Relaxed structures from a DFT study of a free-standing (100) film of 8 cation layers cut from brookite (Pbca) TiO2; indexed on a 9.2 × 5.4 × 5.1 Å cell, bare

They can include metastable forms, forms that only their symmetry keeps from distorting, and reference structures, such as a clean host or a free molecule. Many lattices were held, and may come from another functional. Learned potentials proposed many of the starting structures, and made any amorphous part.

A film (32 O and 16 Ti atoms), relaxed in r2SCAN+rVV10:
48
Lattice="5.1229 0 0 0 5.4414 0 0 0 31.9" pbc="T T F"
O 0.256 0.835 6.989
O 2.818 1.914 6.989
Ti 1.734 0.77 7.993
Ti 4.296 1.979 7.993
O 3.54 0.835 9.136
O 0.979 1.915 9.135
O 4.233 3.581 9.114
O 1.672 4.611 9.114
Ti 0.673 3.366 10.275
Ti 3.234 4.826 10.276
O 2.372 3.335 11.203
O 4.933 4.856 11.203
O 2.373 0.597 11.568
O 4.935 2.152 11.567
Ti 0.722 0.571 12.492
Ti 3.284 2.18 12.492
O 4.168 0.827 13.582
O 1.607 1.922 13.582
O 3.495 3.543 13.752
O 0.934 4.648 13.752
Ti 1.849 3.271 14.842
Ti 4.41 4.92 14.842
O 0.176 3.334 15.771
O 2.738 4.856 15.772
O 0.176 0.613 16.128
O 2.737 2.136 16.128
Ti 1.849 0.55 17.058
Ti 4.41 2.2 17.058
O 3.495 0.822 18.148
O 0.934 1.927 18.148
O 4.168 3.548 18.318
O 1.607 4.643 18.318
Ti 0.723 3.291 19.408
Ti 3.284 4.9 19.408
O 2.374 3.318 20.332
O 4.935 4.873 20.332
O 2.373 0.614 20.697
O 4.934 2.135 20.697
Ti 0.674 0.645 21.625
Ti 3.235 2.106 21.624
O 4.234 0.86 22.786
O 1.673 1.89 22.786
O 3.541 3.556 22.764
O 0.98 4.636 22.765
Ti 1.735 3.491 23.907
Ti 4.297 4.7 23.906
O 0.257 3.557 24.911
O 2.819 4.634 24.911

A film (32 O and 16 Ti atoms), relaxed in r2SCAN+rVV10:
48
Lattice="5.1229 0 0 0 5.4414 0 0 0 32" pbc="T T F"
O 3.553 3.512 7.014
O 0.992 4.594 7.014
Ti 2.111 3.52 8.052
Ti 4.672 4.586 8.052
O 0.286 3.25 9.023
O 2.847 4.854 9.024
O 0.212 0.608 9.274
O 2.773 2.056 9.274
Ti 1.821 0.571 10.259
Ti 4.382 2.093 10.26
O 3.521 0.79 11.358
O 0.959 1.873 11.358
O 4.184 3.495 11.508
O 1.622 4.61 11.508
Ti 0.697 3.244 12.602
Ti 3.258 4.861 12.603
O 2.374 3.293 13.534
O 4.936 4.812 13.534
O 2.379 0.568 13.892
O 4.941 2.096 13.892
Ti 0.712 0.502 14.821
Ti 3.274 2.163 14.821
O 4.18 0.784 15.912
O 1.618 1.881 15.912
O 3.502 3.505 16.088
O 0.94 4.601 16.088
Ti 1.846 3.223 17.179
Ti 4.408 4.883 17.179
O 0.179 3.289 18.108
O 2.741 4.816 18.108
O 0.184 0.573 18.466
O 2.746 2.091 18.466
Ti 1.862 0.524 19.397
Ti 4.423 2.141 19.398
O 3.498 0.774 20.492
O 0.936 1.89 20.492
O 4.161 3.512 20.642
O 1.599 4.594 20.642
Ti 0.738 3.292 21.74
Ti 3.3 4.814 21.741
O 2.347 3.33 22.726
O 4.908 4.778 22.725
O 2.273 0.531 22.976
O 4.834 2.135 22.977
Ti 0.448 0.8 23.948
Ti 3.009 1.866 23.948
O 4.128 0.791 24.986
O 1.567 1.874 24.986
